Relaxed structures from a DFT study of an O vacancy holding one H in amorphous In-Ga-Zn oxide (In:Ga:Zn = 2:3:1)

They can include metastable forms and reference structures, such as a clean host or a free molecule. Learned potentials proposed many of the starting structures, and made any amorphous part.

A periodic cell (Ga36HIn24O101Zn12, charge +1), relaxed in HSE06:
174
Lattice="12.9819 0 0 0 12.9819 0 0 0 12.9819" pbc="T T T"
O 10.463 10.812 0.101
O 0.337 9.442 0.17
Ga 2.901 3.139 0.557
O 7.015 3.857 0.637
O 7.247 11.055 0.643
O 9.946 3.732 0.805
Ga 8.522 4.88 0.76
O 1.977 11.692 0.809
O 0.091 2.285 0.898
O 3.681 9.03 0.912
O 6.596 7.853 0.986
Ga 8.869 10.443 1.091
In 6.812 0.055 1.18
O 1.77 4.554 1.192
Ga 0.431 6.197 1.158
In 1.16 0.562 1.251
O 11.847 7.308 1.328
O 9.381 8.688 1.255
In 11.485 9.315 1.292
In 3.87 11.046 1.444
O 4.244 4.077 1.523
Ga 3.29 5.72 1.458
Zn 1.729 9.049 1.537
O 2.951 1.634 1.745
O 10.386 0.777 1.752
Ga 5.042 8.188 1.916
O 1.789 7.164 1.993
Ga 5.906 3.796 2.137
Ga 8.073 7.681 2.054
Ga 10.024 2.545 2.219
O 4.981 12.552 2.189
Ga 0.124 3.398 2.314
O 8.736 5.938 2.313
O 12.56 5.137 2.421
O 4.416 6.651 2.614
O 9.663 10.971 2.705
In 10.834 6.233 2.758
O 7.972 0.304 2.927
Ga 4.236 1.088 2.933
O 5.774 2.13 2.988
O 12.689 9.921 2.978
O 0.844 0.006 3.244
O 8.514 2.997 3.229
O 5.24 9.469 3.203
O 2.584 10.412 3.184
Ga 9.738 12.735 3.177
O 11.479 2.92 3.296
O 6.416 4.881 3.514
O 7.914 8.506 3.638
Ga 0.949 11.19 3.609
O 1.165 2.91 3.809
Zn 1.89 7.197 3.966
Ga 7.2 1.548 4.073
Ga 8.195 4.621 4.126
O 10.77 7.831 4.09
Zn 9.339 9.682 4.175
O 2.7 5.477 4.346
Ga 1.514 1.236 4.49
O 10.07 5.164 4.493
Ga 3.834 9.863 4.528
O 3.37 0.924 4.564
In 4.781 5.987 4.588
Ga 12.113 9.026 4.592
Ga 6.551 9.124 4.725
O 10.381 0.077 4.869
Ga 11.371 3.837 4.884
O 6.199 0.196 5.008
Ga 1.528 4.294 5.017
O 3.293 8.16 4.989
O 0.545 8.061 5.127
O 6.062 7.462 5.415
O 10.819 10.1 5.388
O 0.489 11.192 5.387
O 12.791 4.861 5.512
O 5.368 10.338 5.534
O 7.928 10.299 5.595
O 7.725 2.321 5.685
Zn 10.237 6.788 5.691
Zn 11.737 11.957 5.78
O 7.708 5.012 5.877
O 0.779 0.803 6.119
Ga 6.956 11.852 6.073
O 10.783 2.783 6.219
O 2.891 10.655 6.208
In 4.648 0.801 6.328
In 9.386 1.208 6.41
O 2.319 3.469 6.42
O 5.065 4.867 6.36
Ga 7.164 6.64 6.618
In 1.967 8.64 6.564
Ga 1.679 12.093 6.636
Ga 6.657 3.624 6.716
O 8.769 7.557 6.749
O 8.522 12.395 7.038
In 9.597 10.582 7.117
O 5.415 2.373 7.386
O 1.877 6.322 7.416
O 11.209 6.859 7.407
O 5.683 12.201 7.425
O 2.934 0.408 7.488
In 4.638 10.266 7.536
In 3.437 4.87 7.615
In 12.882 5.671 7.609
In 1.411 2.162 7.743
O 11.483 11.309 7.684
Ga 11 3.269 8.002
O 3.61 8.459 8.1
O 12.822 3.585 8.162
O 0.731 8.937 8.22
O 7.638 3.702 8.315
O 6.52 6.328 8.277
Ga 9.722 7.515 8.334
O 6.287 9.23 8.337
O 9.914 1.786 8.444
O 1.164 11.796 8.39
H 10.352 4.554 8.587
Ga 12.845 10.523 8.658
O 9.51 9.36 8.865
O 3.081 3.319 8.967
Zn 4.949 2.554 9.246
Ga 8.468 2.436 9.326
In 2.122 7.497 9.251
In 5.283 7.656 9.295
O 3.957 11.262 9.255
Zn 5.641 12.573 9.325
Ga 2.583 12.75 9.306
Zn 7.558 9.752 9.569
O 1.413 1.344 9.745
O 3.739 6.094 9.693
O 0.277 6.52 9.746
O 9.127 6.522 9.748
In 7.403 5.186 9.8
O 4.245 0.831 10.045
O 7.292 1.208 10.048
O 6.881 11.514 10.399
O 12.444 10.243 10.511
Ga 2.383 2.873 10.611
O 5.768 3.828 10.554
Ga 3.597 10.402 10.84
O 9.766 12.046 10.84
O 8.536 3.521 10.897
Ga 8.104 12.765 10.936
O 0.723 3.617 11.043
O 6.12 6.439 10.98
O 2.218 8.865 10.988
O 4.925 9.048 11.041
In 10.141 10.004 10.989
O 2.332 11.883 11.027
Ga 0.032 5.261 11.093
Ga 4.535 5.234 11.267
Ga 10.077 6.529 11.343
In 0.069 8.256 11.345
O 11.215 5.101 11.404
O 10.965 8.125 11.425
O 8.04 9.222 11.4
O 11.003 1.747 11.51
In 0.045 1.736 11.625
Zn 10.296 3.45 11.845
O 3.483 3.751 11.821
In 6.858 2.543 11.903
Zn 6.344 10.36 11.979
In 3.89 0.338 12.058
Zn 7.238 7.553 12.107
In 0.71 11.199 12.068
Zn 3.637 8.024 12.162
O 2.231 1.626 12.279
O 0.655 6.474 12.336
O 4.55 11.336 12.358
O 8.676 6.195 12.485
O 8.27 0.642 12.611
O 12.664 12.862 12.642
In 10.486 0.081 12.678
O 3.908 6.278 12.742
O 5.581 1.245 12.893

A periodic cell (Ga36HIn24O101Zn12, charge +1), relaxed in r2SCAN:
174
Lattice="12.9819 0 0 0 12.9819 0 0 0 12.9819" pbc="T T T"
O 10.416 10.856 0.108
O 0.263 9.434 0.168
Ga 2.847 3.076 0.628
O 6.961 3.881 0.639
O 3.552 8.986 0.726
O 7.231 11.098 0.674
Ga 8.414 4.971 0.779
O 1.988 11.614 0.78
O 0.019 2.245 0.937
O 9.918 3.91 0.946
Ga 0.293 6.169 0.969
O 6.536 7.883 1.002
Ga 8.847 10.503 1.134
In 6.842 0.107 1.196
In 1.136 0.483 1.216
O 1.682 4.468 1.176
O 11.711 7.274 1.22
O 9.298 8.734 1.31
In 11.418 9.3 1.286
Ga 3.151 5.7 1.431
In 3.901 10.982 1.438
Zn 1.705 9.059 1.482
O 4.162 4.036 1.552
O 10.402 0.866 1.766
Ga 4.91 8.212 1.786
O 1.661 7.131 1.857
Ga 5.848 3.814 2.142
Ga 7.962 7.787 2.146
O 4.959 12.617 2.076
O 2.745 1.676 2.207
Ga 9.99 2.617 2.27
Ga 0.11 3.443 2.299
O 12.519 5.176 2.37
O 8.593 6.012 2.374
O 4.305 6.681 2.514
In 10.744 6.178 2.694
O 9.731 11.028 2.717
O 5 9.702 2.847
O 8.033 0.29 2.959
Ga 4.333 1.077 2.97
O 5.845 2.135 3.006
O 12.558 9.898 3.032
O 2.446 10.319 3.156
Ga 9.824 12.793 3.188
O 0.769 12.942 3.212
O 8.434 3.026 3.254
O 11.418 3.008 3.349
O 6.299 4.954 3.486
Ga 0.873 11.146 3.611
O 7.814 8.767 3.66
Zn 1.696 7.192 3.821
O 1.011 2.986 3.887
O 10.614 7.816 4.01
Ga 1.761 1.329 4.074
Ga 7.324 1.57 4.093
Ga 8.064 4.692 4.073
O 2.512 5.483 4.19
Zn 9.348 9.779 4.16
Ga 3.878 9.798 4.375
O 9.942 5.17 4.521
In 4.532 6.14 4.515
O 3.487 0.871 4.614
Ga 12.008 8.904 4.582
O 3.241 8.105 4.828
O 10.51 0.046 4.894
O 6.277 0.266 5.048
Ga 11.313 3.912 4.952
Ga 1.417 4.368 5.082
O 0.461 7.976 5.118
Ga 6.785 9.049 5.163
O 6.075 7.394 5.28
O 5.374 10.19 5.45
O 0.501 11.184 5.425
O 10.772 9.996 5.462
H 0.007 0.919 5.644
O 12.697 4.978 5.597
Zn 9.879 6.87 5.603
Zn 11.695 11.75 5.741
O 0.96 0.858 5.819
O 8.062 2.11 5.758
O 7.984 10.392 5.803
O 7.559 4.803 5.879
O 2.937 10.655 6.137
Ga 7.115 12.041 6.179
O 11.13 2.731 6.316
In 4.689 0.862 6.361
O 4.882 5.355 6.394
O 2.292 3.583 6.459
In 1.987 8.613 6.462
In 9.742 1.18 6.589
Ga 6.712 6.309 6.616
Ga 1.749 12.053 6.593
O 8.367 7.428 6.705
Ga 7.137 3.289 6.857
O 10.935 7.183 7.242
In 9.617 10.607 7.248
O 8.64 12.494 7.194
O 5.559 2.469 7.359
O 1.753 6.463 7.377
O 5.708 12.212 7.405
O 2.905 0.479 7.462
In 12.658 6.12 7.519
In 4.645 10.253 7.464
In 3.343 5.025 7.669
O 11.491 11.385 7.702
In 1.408 2.166 7.758
O 3.612 8.444 8.028
Ga 11.877 2.856 8.092
O 0.733 9.044 8.083
Ga 9.404 7.53 8.248
O 6.277 9.193 8.283
O 8.02 3.688 8.406
O 6.446 6.21 8.398
O 1.161 11.898 8.355
O 10.316 1.863 8.602
Ga 12.866 10.579 8.651
O 12.083 4.559 8.806
O 3.131 3.339 8.921
O 9.375 9.355 8.896
Zn 4.986 2.582 9.222
In 2.057 7.637 9.224
O 3.954 11.255 9.204
In 5.243 7.632 9.309
Zn 5.63 12.513 9.32
Ga 2.608 12.777 9.317
Ga 8.873 2.489 9.512
Zn 7.46 9.751 9.588
O 3.63 6.116 9.718
O 9.072 6.536 9.744
O 0.144 6.829 9.68
In 7.423 5.149 9.891
O 4.339 0.834 10.001
O 7.517 1.306 10.03
O 1.575 1.356 9.972
O 6.9 11.552 10.39
O 5.785 3.813 10.535
O 12.431 10.252 10.475
Ga 2.381 2.998 10.557
Ga 12.779 5.225 10.635
Ga 3.614 10.398 10.829
O 9.811 12.088 10.795
Ga 8.146 12.798 10.909
O 8.618 3.594 11.044
O 0.708 3.668 11.004
O 6.058 6.41 11.038
O 2.172 8.959 10.957
O 4.897 9.007 10.996
In 10.092 10.043 10.995
O 2.378 11.903 11.021
Ga 4.502 5.209 11.28
Ga 9.996 6.598 11.362
In 12.96 8.213 11.373
O 7.955 9.246 11.419
O 11.143 5.193 11.486
O 10.86 8.197 11.508
O 10.996 1.835 11.578
In 0.074 1.789 11.682
O 3.493 3.671 11.836
In 6.908 2.539 11.887
In 3.939 0.336 12.031
Zn 10.37 3.541 12.041
Zn 6.357 10.391 12.011
In 0.735 11.155 12.023
Zn 7.136 7.588 12.13
Zn 3.52 7.947 12.055
O 0.567 6.356 12.158
O 4.597 11.317 12.323
O 8.588 6.259 12.495
O 8.298 0.648 12.621
O 2.301 1.532 12.605
O 12.674 12.848 12.586
In 10.505 0.107 12.69
O 3.813 6.23 12.721
O 5.597 1.291 12.892

A periodic cell (Ga36HIn24O101Zn12, charge +1), relaxed in HSE06:
174
Lattice="12.9819 0 0 0 12.9819 0 0 0 12.9819" pbc="T T T"
O 10.42 10.852 0.121
O 0.262 9.441 0.158
Ga 2.851 3.083 0.628
O 6.972 3.876 0.64
O 3.572 8.992 0.728
O 7.237 11.094 0.671
Ga 8.423 4.967 0.78
O 1.997 11.603 0.78
O 0.068 2.239 0.936
O 9.9 3.879 0.928
Ga 0.287 6.196 0.98
O 6.539 7.88 1.014
Ga 8.849 10.505 1.143
In 6.855 0.096 1.18
In 1.172 0.477 1.215
O 1.698 4.473 1.189
O 11.725 7.308 1.266
O 9.308 8.745 1.33
In 11.429 9.32 1.29
Ga 3.16 5.702 1.423
In 3.908 10.987 1.435
O 4.178 4.04 1.534
Zn 1.719 9.066 1.46
O 10.405 0.865 1.77
Ga 4.915 8.214 1.797
O 1.663 7.14 1.859
Ga 5.856 3.818 2.14
Ga 7.974 7.784 2.145
O 4.962 12.629 2.052
O 2.76 1.68 2.22
Ga 9.994 2.616 2.268
Ga 0.12 3.445 2.292
O 12.489 5.164 2.324
O 8.623 6.018 2.362
O 4.297 6.688 2.523
In 10.752 6.197 2.714
O 9.701 11.041 2.729
O 4.984 9.708 2.849
O 8.026 0.304 2.941
Ga 4.346 1.076 2.972
O 5.842 2.151 3.025
O 12.53 9.932 3.04
O 2.437 10.316 3.156
Ga 9.815 12.802 3.187
O 0.802 12.943 3.2
O 8.447 3.02 3.266
O 11.424 3.016 3.339
O 6.32 4.968 3.467
Ga 0.872 11.153 3.613
O 7.807 8.755 3.661
Zn 1.709 7.202 3.825
O 1.02 2.992 3.879
O 10.622 7.808 4.037
Ga 1.778 1.336 4.063
Ga 7.319 1.565 4.091
Ga 8.067 4.679 4.078
O 2.512 5.493 4.214
Zn 9.327 9.79 4.168
Ga 3.861 9.8 4.376
O 9.94 5.162 4.522
In 4.528 6.151 4.524
O 3.504 0.878 4.615
Ga 12 8.92 4.58
O 3.24 8.112 4.844
O 10.501 0.051 4.892
Ga 11.314 3.905 4.946
O 6.286 0.257 5.054
Ga 1.412 4.368 5.081
O 0.471 8.021 5.102
Ga 6.763 9.05 5.146
O 6.073 7.392 5.291
O 0.498 11.213 5.42
O 10.758 9.999 5.466
O 5.354 10.18 5.452
H 0.03 0.936 5.64
O 12.691 4.975 5.594
Zn 9.896 6.853 5.624
Zn 11.687 11.75 5.746
O 0.979 0.867 5.805
O 8.051 2.101 5.76
O 7.969 10.377 5.813
O 7.53 4.787 5.872
O 2.926 10.654 6.143
Ga 7.116 12.032 6.182
O 11.124 2.726 6.308
In 4.69 0.844 6.359
O 4.859 5.364 6.396
O 2.269 3.598 6.472
In 1.979 8.616 6.467
In 9.734 1.184 6.576
Ga 6.713 6.304 6.619
Ga 1.746 12.056 6.598
O 8.376 7.387 6.721
Ga 7.12 3.277 6.852
In 9.618 10.602 7.249
O 8.654 12.483 7.171
O 10.944 7.163 7.267
O 5.55 2.448 7.351
O 1.737 6.468 7.385
O 5.705 12.201 7.399
O 2.903 0.48 7.465
In 12.658 6.099 7.535
In 4.633 10.245 7.463
In 3.323 5.035 7.661
O 11.488 11.364 7.705
In 1.407 2.163 7.752
O 3.599 8.446 8.027
Ga 11.876 2.848 8.083
O 0.743 9.055 8.088
Ga 9.406 7.519 8.255
O 6.25 9.194 8.299
O 7.987 3.682 8.405
O 6.425 6.212 8.395
O 1.155 11.907 8.356
O 10.298 1.879 8.583
Ga 12.868 10.582 8.659
O 12.098 4.545 8.805
O 3.122 3.356 8.918
O 9.364 9.349 8.884
Zn 4.969 2.584 9.214
In 2.051 7.645 9.222
O 3.947 11.252 9.199
In 5.228 7.632 9.304
Zn 5.623 12.493 9.317
Ga 2.601 12.78 9.322
Ga 8.857 2.493 9.498
Zn 7.458 9.752 9.583
O 3.623 6.128 9.713
O 9.053 6.527 9.743
O 0.158 6.822 9.693
In 7.401 5.15 9.876
O 4.339 0.826 9.998
O 7.535 1.302 10.048
O 1.581 1.361 9.995
O 6.911 11.557 10.389
Ga 2.369 3.012 10.548
O 5.78 3.811 10.537
O 12.446 10.248 10.482
Ga 12.776 5.225 10.648
Ga 3.609 10.397 10.823
O 9.815 12.061 10.809
Ga 8.16 12.793 10.919
O 8.608 3.595 11.028
O 0.702 3.667 11.015
O 6.051 6.407 11.029
O 2.176 8.947 10.954
O 4.896 9.013 10.987
In 10.075 10.027 11.012
O 2.375 11.892 11.017
Ga 4.492 5.213 11.272
Ga 9.987 6.587 11.351
In 12.955 8.218 11.367
O 7.954 9.24 11.415
O 11.13 5.184 11.465
O 10.858 8.187 11.479
O 11.022 1.822 11.593
In 0.088 1.788 11.7
O 3.48 3.679 11.825
In 6.911 2.553 11.879
In 3.962 0.34 12.02
Zn 10.361 3.528 12.026
Zn 6.359 10.401 12.004
In 0.737 11.16 12.023
Zn 7.134 7.576 12.135
Zn 3.536 7.955 12.054
O 0.53 6.367 12.17
O 4.59 11.325 12.317
O 8.593 6.258 12.5
O 8.328 0.618 12.628
O 2.344 1.519 12.625
O 12.691 12.849 12.595
In 10.521 0.102 12.693
O 3.81 6.231 12.715
O 5.637 1.27 12.861

A periodic cell (Ga36HIn24O101Zn12, charge +1), relaxed in r2SCAN:
174
Lattice="12.9819 0 0 0 12.9819 0 0 0 12.9819" pbc="T T T"
O 10.454 10.826 0.115
O 0.353 9.471 0.198
Ga 2.871 3.143 0.534
O 6.959 3.866 0.629
O 2.273 11.943 0.603
Ga 8.412 4.971 0.747
O 3.586 8.972 0.729
O 7.271 11.101 0.668
O 0.011 2.273 0.921
O 9.906 3.886 0.911
Ga 0.337 6.06 0.956
O 6.586 7.892 1.031
O 1.696 4.529 1.07
Ga 8.882 10.498 1.142
In 6.817 0.094 1.196
O 11.76 7.221 1.17
In 1.135 0.563 1.272
In 11.452 9.248 1.28
Ga 3.172 5.728 1.378
O 9.316 8.728 1.363
O 4.176 4.096 1.516
Zn 1.756 8.972 1.536
In 3.95 10.956 1.488
O 10.408 0.876 1.767
O 2.873 1.703 1.813
Ga 4.949 8.207 1.792
O 1.651 7.078 1.869
Ga 5.84 3.825 2.136
O 4.961 12.622 2.134
Ga 7.977 7.802 2.235
Ga 9.916 2.614 2.255
O 8.608 6.008 2.333
Ga 12.966 3.349 2.373
O 12.517 5.116 2.383
O 4.288 6.699 2.503
In 10.767 6.206 2.68
O 9.715 11.054 2.729
O 8.034 0.326 2.932
Ga 4.228 1.13 2.904
O 5.065 9.695 2.859
O 5.774 2.16 3.031
O 12.598 9.84 2.993
O 2.482 10.265 3.05
O 8.374 3.05 3.224
Ga 9.821 12.811 3.205
O 0.812 12.858 3.213
O 11.332 2.987 3.386
O 6.28 4.985 3.47
Ga 0.922 11.048 3.595
Zn 1.625 7.115 3.842
O 7.909 8.62 3.844
O 1.016 2.84 3.868
Ga 8.041 4.72 4.041
O 10.694 7.845 3.985
Ga 7.261 1.554 4.07
O 2.466 5.413 4.194
Zn 9.338 9.852 4.2
Ga 1.507 1.152 4.412
Ga 4.035 9.716 4.422
O 3.369 0.926 4.545
O 9.893 5.233 4.493
In 4.463 6.109 4.489
Ga 12.048 8.966 4.62
O 3.217 8.077 4.792
O 10.529 0.057 4.895
O 6.257 0.212 5.029
Ga 11.228 3.973 4.953
Ga 1.38 4.269 5.06
O 0.432 7.909 5.159
O 6.009 7.295 5.301
O 10.832 10.099 5.438
O 0.557 10.922 5.394
Zn 9.813 6.986 5.523
Ga 7.009 8.834 5.506
O 5.522 10.007 5.54
O 12.683 4.953 5.554
O 8.06 2.062 5.701
Zn 11.915 11.938 5.75
O 8.072 10.434 5.845
O 7.549 4.765 5.869
O 0.773 0.525 5.976
O 3.058 10.652 6.047
Ga 7.138 12.04 6.204
In 4.657 0.824 6.29
O 10.924 2.898 6.362
O 4.76 5.234 6.374
In 1.994 8.641 6.422
O 2.176 3.453 6.469
In 9.756 1.18 6.559
Ga 6.493 6.113 6.584
O 8.294 7.636 6.605
Ga 1.784 11.964 6.551
Ga 7.171 3.219 6.819
O 10.838 7.148 7.199
In 9.729 10.704 7.222
O 8.65 12.542 7.233
O 5.587 2.405 7.296
In 12.631 6.185 7.447
O 1.74 6.417 7.374
O 5.73 12.237 7.428
O 2.95 0.431 7.456
In 4.705 10.265 7.477
In 1.246 1.947 7.651
In 3.229 4.905 7.686
O 11.596 11.454 7.699
Ga 11.789 2.9 8.049
O 3.607 8.475 8.007
O 0.698 8.979 8.028
Ga 9.329 7.617 8.188
O 6.326 9.154 8.265
O 1.299 11.721 8.328
O 7.987 3.652 8.391
O 6.478 6.189 8.365
O 10.289 1.843 8.616
Ga 12.901 10.538 8.644
O 12.138 4.592 8.774
O 3.188 3.234 8.922
O 9.405 9.423 8.871
Zn 5.073 2.603 9.138
In 2.064 7.62 9.186
O 4.052 11.277 9.224
In 5.252 7.609 9.267
Ga 2.642 12.714 9.28
Zn 5.622 12.627 9.356
Ga 8.815 2.438 9.49
Zn 7.479 9.79 9.569
O 3.638 6.101 9.66
O 9.052 6.588 9.686
O 0.112 6.901 9.66
O 1.461 1.251 9.818
H 0.481 3.443 9.783
In 7.448 5.141 9.886
O 7.439 1.268 10.015
O 4.204 0.908 10.136
O 6.888 11.56 10.382
O 5.804 3.804 10.504
O 12.46 10.258 10.481
Ga 2.684 2.57 10.558
Ga 12.746 5.337 10.626
O 0.72 3.649 10.709
Ga 3.664 10.37 10.811
O 9.806 12.097 10.831
O 2.188 8.93 10.931
O 4.92 8.967 10.946
Ga 8.13 12.791 10.93
O 8.601 3.539 11.024
O 6.07 6.404 11.002
In 10.11 10.044 10.99
O 2.389 11.838 10.968
Ga 4.492 5.212 11.22
Ga 9.985 6.622 11.31
O 11.104 5.181 11.422
In 0.02 8.244 11.388
O 7.974 9.239 11.404
O 10.886 8.198 11.518
In 0.103 1.704 11.628
O 11.05 1.821 11.581
O 3.505 3.694 11.778
In 6.849 2.516 11.892
Zn 10.35 3.518 12.005
Zn 3.555 7.963 12.037
Zn 6.401 10.384 12.007
In 0.778 11.175 12.037
O 0.551 6.327 12.124
Zn 7.13 7.581 12.133
In 3.803 0.192 12.223
O 2.195 1.654 12.308
O 4.638 11.227 12.327
O 8.575 6.225 12.423
O 8.286 0.675 12.618
In 10.508 0.101 12.71
O 3.835 6.243 12.673
O 12.689 12.822 12.658
O 5.545 1.224 12.874

A periodic cell (Ga36HIn24O101Zn12, charge +1), relaxed in HSE06:
174
Lattice="12.9819 0 0 0 12.9819 0 0 0 12.9819" pbc="T T T"
O 10.457 10.819 0.131
O 0.359 9.486 0.183
Ga 2.874 3.164 0.54
O 6.974 3.861 0.634
O 2.286 11.965 0.58
Ga 8.423 4.969 0.749
O 3.613 8.991 0.723
O 7.278 11.1 0.66
O 0.046 2.272 0.933
O 9.892 3.858 0.901
Ga 0.352 6.067 0.971
O 6.597 7.898 1.05
O 1.724 4.569 1.054
Ga 8.883 10.495 1.149
In 6.82 0.082 1.179
O 11.782 7.238 1.207
In 1.169 0.574 1.269
In 11.464 9.253 1.275
Ga 3.199 5.746 1.358
O 9.33 8.737 1.389
O 4.196 4.111 1.503
Zn 1.775 8.979 1.51
In 3.942 10.979 1.478
O 10.404 0.876 1.772
O 2.889 1.724 1.81
Ga 4.961 8.228 1.801
O 1.66 7.093 1.868
Ga 5.851 3.835 2.138
O 4.965 12.637 2.119
Ga 7.996 7.793 2.242
Ga 9.898 2.61 2.256
O 8.642 6.01 2.32
Ga 12.931 3.326 2.392
O 12.496 5.094 2.351
O 4.288 6.72 2.506
In 10.778 6.212 2.692
O 9.669 11.069 2.743
O 8.025 0.348 2.912
Ga 4.24 1.142 2.898
O 5.043 9.723 2.858
O 12.556 9.884 2.992
O 2.461 10.266 3.019
O 5.77 2.181 3.05
O 8.374 3.046 3.24
Ga 9.806 12.819 3.205
O 0.848 12.867 3.198
O 11.31 2.989 3.393
O 6.299 5.006 3.454
Ga 0.916 11.056 3.581
Zn 1.639 7.125 3.837
O 1.008 2.842 3.872
O 7.91 8.596 3.857
O 10.714 7.821 4.004
Ga 7.251 1.547 4.07
Ga 8.036 4.707 4.059
O 2.458 5.421 4.223
Zn 9.309 9.866 4.21
Ga 1.529 1.158 4.402
Ga 4.04 9.716 4.43
O 3.388 0.944 4.54
O 9.877 5.227 4.504
In 4.449 6.129 4.486
Ga 12.041 8.977 4.604
O 3.223 8.084 4.798
O 10.52 0.056 4.893
O 6.261 0.203 5.037
Ga 11.208 3.968 4.965
Ga 1.368 4.268 5.066
O 0.451 7.958 5.13
O 6.015 7.261 5.321
O 10.818 10.085 5.441
O 0.558 10.946 5.378
Zn 9.833 6.982 5.542
Ga 7.022 8.798 5.529
O 12.666 4.945 5.557
O 5.525 9.961 5.552
O 8.052 2.04 5.707
Zn 11.896 11.914 5.747
O 7.507 4.726 5.875
O 8.066 10.425 5.853
O 0.801 0.532 5.96
O 3.058 10.65 6.035
Ga 7.139 12.027 6.205
In 4.663 0.81 6.292
O 10.906 2.887 6.365
O 4.706 5.222 6.361
In 1.989 8.644 6.417
O 2.133 3.461 6.494
Ga 1.785 11.966 6.545
In 9.748 1.169 6.551
Ga 6.428 6.048 6.588
O 8.329 7.664 6.612
Ga 7.162 3.181 6.833
O 10.851 7.106 7.23
In 9.724 10.689 7.224
O 8.66 12.526 7.218
O 5.581 2.378 7.312
O 2.954 0.434 7.447
O 1.715 6.413 7.388
O 5.726 12.209 7.413
In 12.625 6.134 7.478
In 4.702 10.238 7.469
In 1.221 1.923 7.639
In 3.196 4.906 7.685
O 11.589 11.429 7.694
Ga 11.78 2.87 8.046
O 3.603 8.457 7.987
O 0.73 9.006 8.036
Ga 9.339 7.613 8.194
O 6.313 9.144 8.283
O 1.286 11.758 8.319
O 7.976 3.644 8.394
O 6.457 6.179 8.358
O 10.272 1.837 8.609
Ga 12.912 10.553 8.648
O 12.161 4.551 8.793
O 3.193 3.267 8.942
O 9.409 9.42 8.873
Zn 5.041 2.57 9.165
In 2.064 7.633 9.176
O 4.031 11.248 9.199
In 5.247 7.606 9.265
Zn 5.623 12.57 9.344
Ga 2.656 12.729 9.271
Ga 8.812 2.441 9.492
Zn 7.486 9.778 9.571
O 3.636 6.118 9.66
O 9.039 6.58 9.684
O 0.126 6.897 9.669
O 1.472 1.272 9.825
H 0.41 3.485 9.79
In 7.434 5.136 9.869
O 7.467 1.269 10.04
O 4.239 0.853 10.098
O 6.914 11.555 10.378
O 5.805 3.8 10.515
O 12.48 10.263 10.483
Ga 2.59 2.675 10.561
O 0.709 3.651 10.707
Ga 12.753 5.36 10.661
Ga 3.661 10.374 10.799
O 2.196 8.923 10.922
O 4.925 8.978 10.934
O 9.814 12.078 10.856
Ga 8.144 12.789 10.939
O 8.601 3.544 11.018
O 6.079 6.405 10.987
In 10.096 10.034 11.009
O 2.386 11.84 10.951
Ga 4.498 5.223 11.21
Ga 9.979 6.619 11.299
O 11.1 5.182 11.412
In 0.024 8.261 11.377
O 7.98 9.234 11.408
O 10.891 8.194 11.492
In 0.114 1.677 11.632
O 11.075 1.814 11.599
O 3.488 3.726 11.777
In 6.858 2.524 11.891
Zn 10.351 3.512 11.998
Zn 3.576 7.979 12.032
Zn 6.399 10.396 12
In 0.786 11.187 12.031
O 0.532 6.352 12.139
Zn 7.136 7.571 12.144
In 3.816 0.213 12.171
O 2.206 1.674 12.3
O 4.629 11.246 12.308
O 8.586 6.227 12.431
O 8.306 0.654 12.627
In 10.517 0.099 12.717
O 3.864 6.26 12.664
O 12.699 12.819 12.664
O 5.568 1.211 12.846
